Relaxed structures: Ni(001) on NbN(001) (rock salt structure)

The metal film is strained to fit the substrate, and the learned potential PET-MAD placed it. DFT then relaxed the substrate's upper half and the film's two nearest planes, with the rest of the film rigid.

The substrate's slab alone (20 N and 20 Nb atoms), relaxed in r2SCAN+rVV10:
40
Lattice="3.1134 6.2269 0 -6.2269 3.1134 0 0 0 25.3062" pbc="T T F"
N -1.573 1.564 5.5
N -4.687 4.677 5.5
N -1.573 4.677 5.5
N 1.54 4.677 5.5
N -1.573 7.791 5.5
Nb -3.132 3.12 5.794
Nb -0.018 3.12 5.794
Nb -3.132 6.233 5.794
Nb -0.018 6.233 5.794
Nb 3.095 6.233 5.794
N 0 0 7.846
Nb -1.557 1.557 7.847
N -3.114 3.114 7.846
N 0 3.114 7.846
Nb -4.67 4.67 7.847
Nb -1.557 4.67 7.847
Nb 1.557 4.67 7.847
N -3.114 6.227 7.846
N 0 6.227 7.846
Nb -1.557 7.784 7.847
N -1.644 1.541 10.048
N -1.537 4.59 10.046
N -4.591 4.709 10.037
N -1.589 7.869 10.037
Nb -3.127 3.119 10.145
N 1.56 4.677 10.091
Nb -0.006 0.108 10.2
Nb 0.003 3.026 10.199
Nb -3.017 6.236 10.199
Nb -0.099 6.224 10.198
Nb -1.493 1.513 12.145
Nb -4.744 4.703 12.145
Nb -1.513 4.743 12.146
Nb -1.593 7.723 12.142
Nb 1.549 4.667 12.16
N -3.111 3.121 12.284
N -0.039 3.142 12.492
N -3.149 6.195 12.482
N 0.03 6.263 12.495
N -3.085 9.304 12.492

The substrate's slab alone (20 N and 20 Nb atoms), relaxed in r2SCAN+rVV10:
40
Lattice="3.1134 6.2269 0 -6.2269 3.1134 0 0 0 25.3062" pbc="T T F"
N -1.573 1.564 5.5
N -4.687 4.677 5.5
N -1.573 4.677 5.5
N 1.54 4.677 5.5
N -1.573 7.791 5.5
Nb -3.132 3.12 5.794
Nb -0.018 3.12 5.794
Nb -3.132 6.233 5.794
Nb -0.018 6.233 5.794
Nb 3.095 6.233 5.794
N 0 0 7.846
Nb -1.557 1.557 7.847
N -3.114 3.114 7.846
N 0 3.114 7.846
Nb -4.67 4.67 7.847
Nb -1.557 4.67 7.847
Nb 1.557 4.67 7.847
N -3.114 6.227 7.846
N 0 6.227 7.846
Nb -1.557 7.784 7.847
N -1.584 1.559 10.05
N -4.698 4.672 10.05
N -1.584 4.672 10.05
N 1.529 4.672 10.05
N -1.584 7.786 10.05
Nb -3.142 3.114 10.191
Nb -0.028 3.114 10.191
Nb -3.141 6.228 10.191
Nb -0.028 6.228 10.191
Nb 3.085 6.228 10.191
Nb -1.56 1.552 12.154
Nb -4.674 4.666 12.154
Nb -1.56 4.666 12.154
Nb 1.553 4.666 12.154
Nb -1.56 7.779 12.154
N -3.117 3.111 12.476
N -0.004 3.111 12.476
N -3.117 6.224 12.476
N -0.004 6.224 12.476
N 3.11 6.224 12.476

The strained film alone (32 Ni atoms), relaxed in r2SCAN+rVV10:
32
Lattice="3.1134 6.2269 0 -6.2269 3.1134 0 0 0 25.3062" pbc="T T F"
Ni -1.935 2.756 14.682
Ni 0.4 3.535 14.682
Ni -5.048 4.313 14.682
Ni -2.713 5.091 14.682
Ni -0.378 5.87 14.682
Ni 1.957 6.648 14.682
Ni -3.491 7.426 14.682
Ni -1.156 8.205 14.682
Ni -0.378 1.978 16.344
Ni -3.491 3.534 16.344
Ni -1.156 4.313 16.344
Ni 1.179 5.091 16.344
Ni -4.27 5.87 16.344
Ni -1.935 6.648 16.344
Ni 0.401 7.426 16.344
Ni -2.713 8.983 16.344
Ni -1.936 2.755 18.101
Ni 0.4 3.534 18.101
Ni -5.049 4.312 18.101
Ni -2.714 5.09 18.101
Ni -0.379 5.869 18.101
Ni 1.956 6.647 18.101
Ni -3.492 7.425 18.101
Ni -1.157 8.204 18.101
Ni -0.379 1.977 19.834
Ni -3.492 3.534 19.834
Ni -1.157 4.312 19.834
Ni 1.178 5.09 19.834
Ni -4.271 5.869 19.834
Ni -1.935 6.647 19.834
Ni 0.4 7.426 19.834
Ni -2.714 8.982 19.834
